Relaxed structures: amorphous Fe56B24Zr20

A learned potential made each cell by melting and quenching, and DFT then relaxed it at 0 K.

A cell of the glass, with its volume free (24 B, 56 Fe and 20 Zr atoms), relaxed in r2SCAN:
100
Lattice="10.7394 0 0 0 10.7394 0 0 0 10.7394" pbc="T T T"
B 9.084 9.457 0.033
Fe 10.564 0.345 0.176
Fe 1.407 4.47 0.296
Fe 5.8 10.174 0.327
Fe 8.935 2.136 0.645
Fe 6.954 4.465 0.703
Fe 3.952 8.699 0.708
Fe 7.458 8.26 0.926
B 8.199 6.33 1.028
Fe 1.878 7.495 1.003
Fe 6.555 2.081 1.187
Fe 10.506 6.311 1.246
Fe 1.664 1.559 1.416
Zr 3.65 3.519 1.472
Zr 5.5 6.333 1.522
Fe 10.245 8.784 1.81
Fe 1.739 9.755 1.807
B 8.242 3.588 1.979
B 8.86 5.168 2.086
Zr 4.211 0.481 2.171
Zr 8.101 10.614 2.155
Fe 1.972 5.533 2.39
Zr 10.695 3.401 2.465
Fe 5.931 9.126 2.686
B 8.403 2.187 2.838
Fe 10.677 0.637 2.92
B 0.871 7.328 2.894
Zr 3.443 7.749 3.265
B 1.944 0.332 3.406
Zr 6.102 3.63 3.363
Zr 8.076 7.162 3.377
Fe 10.442 5.7 3.594
Fe 3.684 4.892 3.972
B 5.328 6.153 3.966
Fe 1.251 9.133 4.031
Fe 9.635 9.556 4.066
Fe 8.535 4.279 4.221
B 1.53 4.552 4.155
B 10.485 7.635 4.326
B 7.582 9.511 4.276
Zr 2.722 2.384 4.384
Fe 3.535 10.231 4.512
Fe 8.794 1.981 4.828
Fe 1.604 6.591 4.836
Zr 6.02 0.738 4.905
Fe 0.065 3.476 5.281
Zr 5.825 8.209 5.28
B 7.097 2.972 5.449
Fe 6.405 5.322 5.403
B 8.14 6.061 5.567
Zr 0.599 0.518 5.671
Fe 4.001 6.258 5.783
Fe 8.639 8.229 5.78
Fe 8.545 10.589 5.839
Fe 10.043 6.157 5.972
Fe 2.219 4.531 6.224
Fe 0.185 8.533 6.19
Zr 5.04 3.537 6.529
Zr 2.787 8.649 6.504
Fe 3.259 0.668 6.581
B 4.822 10.065 6.575
B 0.213 4.534 6.956
Zr 8.436 4.063 7.053
B 5.53 5.928 7.184
Fe 7.484 1.504 7.279
Fe 1.849 2.366 7.328
Fe 1.365 6.418 7.34
Fe 6.74 9.894 7.351
Fe 5.123 1.255 7.742
Fe 5.165 7.949 7.713
Zr 7.756 6.872 7.891
B 10.245 7.385 7.992
B 10.101 5.644 8.103
Fe 3.631 6.052 8.135
B 0.941 8.365 8.232
Zr 9.498 9.667 8.255
Fe 1.524 10.501 8.32
Zr 9.992 1.844 8.497
B 3.232 1.077 8.657
Fe 0.675 4.065 8.812
Fe 4.425 9.918 8.794
B 6.295 0.369 9.116
Zr 3.542 3.637 9.101
Fe 6.859 2.638 9.28
Fe 5.945 5.136 9.264
Fe 2.782 8.118 9.281
Fe 7.11 9.031 9.499
Fe 0.825 6.444 9.661
Fe 1.742 1.948 9.824
Fe 5.296 7.463 9.91
Fe 8.047 0.487 10.064
Fe 4.707 1.461 10.217
Zr 9.179 4.601 10.218
Fe 9.23 7.479 10.163
B 7.268 6.484 10.338
Fe 0.497 8.873 10.293
Fe 2.699 10.598 10.495
B 5.485 3.425 10.599
Fe 3.29 5.997 10.596
B 0.122 2.729 10.738

A cell of the glass, with its volume free (24 B, 56 Fe and 20 Zr atoms), relaxed in r2SCAN:
100
Lattice="10.7226 0 0 0 10.7226 0 0 0 10.7226" pbc="T T T"
Fe 3.948 6.265 0.018
Fe 4.67 9.949 0.144
B 6.825 10.513 0.09
B 0.68 2.444 0.22
B 5.606 5.055 0.16
Fe 1.746 7.193 0.153
Fe 10.429 8.102 0.615
B 3.495 8.26 0.552
Zr 10.562 0.309 0.79
Fe 9.936 5.783 0.807
Zr 1.648 4.601 0.858
Zr 2.955 1.294 1.109
Fe 8.247 7.336 1.163
B 5.726 0.557 1.305
Zr 9.194 3.137 1.294
B 4.359 4.867 1.512
B 4.87 8.089 1.557
Fe 6.035 6.346 1.745
Fe 6.592 9.218 1.837
Zr 6.011 3.09 1.893
Fe 7.788 0.817 1.965
B 7.862 5.198 1.989
Fe 1.488 9.011 2.123
Fe 0.825 2.484 2.509
Fe 3.771 9.685 2.472
Zr 3.182 6.659 2.692
Fe 0.21 7.085 2.802
Zr 9.323 9.446 2.769
B 9.669 1.258 3.044
Fe 3.328 3.781 3.118
Fe 9.564 5.23 3.209
Fe 5.49 0.467 3.277
Fe 1.084 4.763 3.395
Fe 3.246 1.38 3.715
Fe 5.359 5.226 3.702
Fe 5.304 8.094 3.693
Zr 7.859 7.083 3.779
Fe 7.535 4.152 3.935
Zr 0.98 0.296 4.166
Fe 7.043 9.801 4.201
B 1.691 2.782 4.43
B 1.453 6.771 4.439
Fe 5.091 2.516 4.521
Fe 2.603 8.609 4.481
Fe 7.306 1.706 4.626
Zr 9.939 3.177 4.92
Fe 9.188 0.358 4.961
Fe 0.06 8.455 5.045
B 3.21 3.05 5.212
B 8.778 9.093 5.18
B 8.616 5.291 5.278
Fe 2.136 4.906 5.4
Fe 10.521 6.102 5.357
B 6.232 3.861 5.457
B 6.419 8.166 5.528
Fe 4.439 4.576 5.737
Fe 6.697 6.002 5.796
Fe 4.447 7.019 5.816
Zr 4.721 10.013 5.757
Fe 3.001 1.193 6.054
Fe 2.051 7.2 6.344
Fe 8.394 7.601 6.623
Fe 1.946 9.668 6.627
Fe 7.292 10.09 6.585
Fe 7.77 3.853 6.677
Fe 8.672 1.644 6.947
Zr 0.841 1.854 7.121
B 3.268 5.656 7.095
Fe 9.302 5.498 7.207
Zr 5.817 2.074 7.269
Fe 3.141 3.513 7.411
Fe 0.816 4.658 7.376
Zr 9.784 9.883 7.424
Fe 6.115 7.967 7.485
B 9.583 3.404 7.714
Zr 5.751 5.351 8.224
Zr 0.385 7.203 8.364
B 7.673 8.905 8.379
Zr 3.567 8.102 8.551
Zr 3.436 0.679 8.673
Fe 5.767 10.05 8.674
Fe 1.105 10.353 8.707
Fe 7.794 0.395 8.82
B 8.273 4.915 8.767
Fe 2.469 5.545 8.981
Fe 7.83 2.948 9.108
Fe 8.544 7.017 9.183
Fe 9.89 1.829 9.332
Fe 1.673 3.19 9.329
Fe 10.21 4.403 9.501
B 1.254 1.285 9.781
B 0.035 9.193 9.793
Zr 4.044 3.519 9.973
Fe 5.896 1.518 10.197
B 6.329 3.628 10.207
Zr 6.169 7.797 10.204
Fe 8.524 9.376 10.366
B 8.227 1.079 10.668
Fe 7.65 5.148 10.665
Fe 2.107 9.635 10.653

A cell of the glass, with its volume free (24 B, 56 Fe and 20 Zr atoms), relaxed in r2SCAN:
100
Lattice="10.7318 0 0 0 10.7318 0 0 0 10.7318" pbc="T T T"
Fe 5.831 2.258 0.028
Fe 1.105 6.168 0.135
B 7.529 4.139 0.159
Fe 7.763 6.301 0.228
B 4.275 3.9 0.414
B 2.562 7.585 0.422
B 3.715 2.183 0.485
Fe 2.016 3.566 0.576
B 9.886 6.599 0.694
Fe 8.861 8.54 0.877
Fe 6.594 9.279 0.942
Fe 4.58 0.132 1.08
Fe 1.899 9.857 1.162
B 6.613 0.677 1.296
B 10.336 10.05 1.286
Fe 7.771 2.47 1.425
Fe 3.19 5.5 1.39
Fe 5.932 4.626 1.501
Fe 0.362 8.008 1.75
Fe 2.579 1.22 1.931
Fe 4.05 8.341 1.943
B 8.893 6.873 2.095
Fe 8.435 0.165 2.23
Zr 10.693 1.79 2.198
Fe 8.289 4.828 2.16
B 2.097 6.981 2.202
Fe 6.68 7.248 2.432
B 4.818 6.216 2.506
Zr 0.211 5.207 2.697
Zr 5.139 2.212 2.855
Fe 2.476 3.373 2.856
B 4.297 4.534 2.909
B 2.141 8.598 2.854
B 7.258 3.462 3.207
Fe 0.799 10.124 3.235
Zr 5.987 9.93 3.446
Fe 3.318 10.188 3.464
B 8.326 6.391 3.64
Zr 9.145 8.893 3.678
Fe 8.431 1.969 3.841
Fe 2.838 5.615 3.789
Fe 1.017 7.41 4.13
Zr 6.118 5.239 4.377
Zr 4.043 7.701 4.604
B 1.897 3.998 4.736
Fe 10.183 0.638 4.8
Zr 2.112 1.428 4.783
Fe 10.662 3.019 4.839
Fe 8.703 4.418 4.767
Fe 6.988 7.702 4.896
Fe 3.984 3.513 5.009
Fe 7.428 0.173 5.32
Fe 6.568 2.804 5.271
Fe 0.526 5.383 5.269
Fe 9.558 6.873 5.267
Fe 4.95 1.04 5.506
B 8.206 8.823 6.026
Zr 0.897 9.282 6.022
Fe 3.49 9.91 6.044
B 9.262 10.145 6.238
B 1.409 3.455 6.305
Zr 8.763 1.901 6.689
Fe 5.412 6.506 6.656
Zr 2.724 5.358 6.769
Zr 5.864 9.128 6.921
Fe 7.996 6.771 6.963
Fe 5.01 4.082 7.116
Fe 0.643 1.871 7.19
Fe 3.086 2.257 7.248
Fe 7.284 4.321 7.246
Fe 0.395 6.909 7.151
B 4.112 0.51 7.4
Zr 9.989 4.525 7.461
Fe 9.495 8.495 7.592
Fe 7.897 10.303 7.892
Fe 10.378 0.01 8.019
Zr 6.038 1.749 7.99
Fe 2.141 10.59 8.011
Zr 3.025 7.751 8.337
B 4.6 5.796 8.436
B 4.062 9.866 8.362
Fe 1.465 3.696 8.689
Fe 6.577 6.469 8.669
B 10.094 2.262 8.838
B 1.034 5.979 8.857
Fe 8.05 2.89 9.228
Fe 3.754 3.175 9.286
B 8.028 4.992 9.273
Fe 9.545 6.62 9.278
Fe 3.924 0.848 9.519
Fe 7.762 8.463 9.452
Fe 5.891 10.044 9.532
Fe 5.902 4.382 9.584
Fe 3.038 5.369 9.69
Zr 0.382 8.762 9.857
Zr 1.321 1.253 10.056
Zr 8.741 0.474 10.262
Fe 3.609 9.292 10.327
Zr 10.012 4.095 10.611
Zr 5.088 6.952 10.713

A cell of the glass, with its volume free (24 B, 56 Fe and 20 Zr atoms), relaxed in r2SCAN:
100
Lattice="10.7124 0 0 0 10.7124 0 0 0 10.7124" pbc="T T T"
Fe 3.166 6.979 0.093
Fe 7.336 10.031 0.068
Fe 1.336 10.389 0.235
Fe 7.708 3.855 0.524
Fe 2.689 3.461 0.581
Zr 6.129 7.746 0.684
B 2.049 8.603 0.816
Fe 9.56 2.382 0.954
Fe 9.823 5.006 1.202
B 10.605 0.626 1.315
B 3.07 10.025 1.305
Zr 9.975 8.843 1.405
Zr 5.358 0.393 1.547
B 7.375 2.027 1.554
Fe 6.869 5.48 1.845
Fe 8.566 0.361 1.865
Zr 1.367 6.505 1.929
B 4.102 2.814 1.958
Fe 3.92 8.279 1.998
Zr 4.289 5.39 2.077
Zr 2.187 1.274 2.375
Fe 0.592 3.675 2.404
Fe 8.482 6.929 2.444
Fe 5.993 3.04 2.597
B 2.686 3.639 2.717
Fe 7.407 9.115 2.828
Fe 1.587 9.365 2.778
B 3.597 10.136 2.983
Zr 8.542 3.622 3.153
Fe 10.299 1.354 3.33
Fe 10.167 5.731 3.629
B 6.119 4.811 3.692
Fe 6.003 7.022 3.73
Fe 5.185 9.26 3.914
Zr 7.052 1.1 4.047
Fe 4.241 3.313 4.066
B 7.634 5.645 4.132
Fe 3.256 7.376 4.08
Fe 1.496 2.527 4.437
Fe 0.6 7.925 4.376
B 1.063 10.592 4.367
Fe 4.374 0.917 4.469
B 10.586 3.903 4.589
Zr 2.063 5.093 4.605
Fe 8.723 7.36 4.848
Zr 9.301 10.023 4.851
B 6.863 8.485 4.98
Fe 2.963 9.519 5.006
Fe 4.615 5.493 5.251
B 0.384 1.008 5.462
Fe 9.351 2.257 5.454
Fe 8.985 4.813 5.667
Zr 6.608 3.559 5.778
Fe 2.479 0.989 5.94
Fe 6.022 10.169 5.916
Fe 0.056 6.139 6.023
Fe 6.885 6.316 6.026
B 5.48 1.472 6.297
Fe 0.924 9.741 6.332
Fe 3.838 2.936 6.388
Fe 2.019 7.441 6.354
B 10.235 8.22 6.35
Zr 4.76 7.907 6.69
Fe 7.731 8.717 6.817
B 10.157 0.901 6.886
Zr 0.76 3.294 6.869
B 8.705 3.369 7.137
Fe 3.051 4.994 7.349
Fe 4.241 0.175 7.396
Zr 7.645 0.931 7.449
B 7.811 5.074 7.472
Fe 9.019 6.902 7.485
B 2.64 9.184 7.452
B 1.103 5.834 7.677
B 5.481 2.446 7.827
Fe 9.714 9.819 7.767
Fe 5.398 4.752 7.934
Fe 9.814 4.803 8.197
Zr 1.502 0.529 8.433
Fe 6.777 6.864 8.423
Fe 2.823 6.96 8.491
Fe 9.78 2.184 8.695
Fe 6.264 9.236 8.678
Fe 3.276 2.868 8.759
Fe 7.467 3.525 8.795
Zr 0.666 8.119 9.016
Fe 5.572 0.803 9.339
B 4.898 6.923 9.291
Fe 8.556 8.647 9.367
Zr 3.765 9.277 9.718
Zr 1.098 4.806 9.849
Fe 3.915 5.101 9.789
B 9.426 3.773 10.018
Fe 9.82 0.09 10.095
B 6.025 5.54 10.104
Zr 8.546 6.147 10.156
Fe 7.722 1.552 10.254
Zr 5.367 3.12 10.546
Fe 3.32 1.146 10.571
Fe 0.87 2.074 10.569
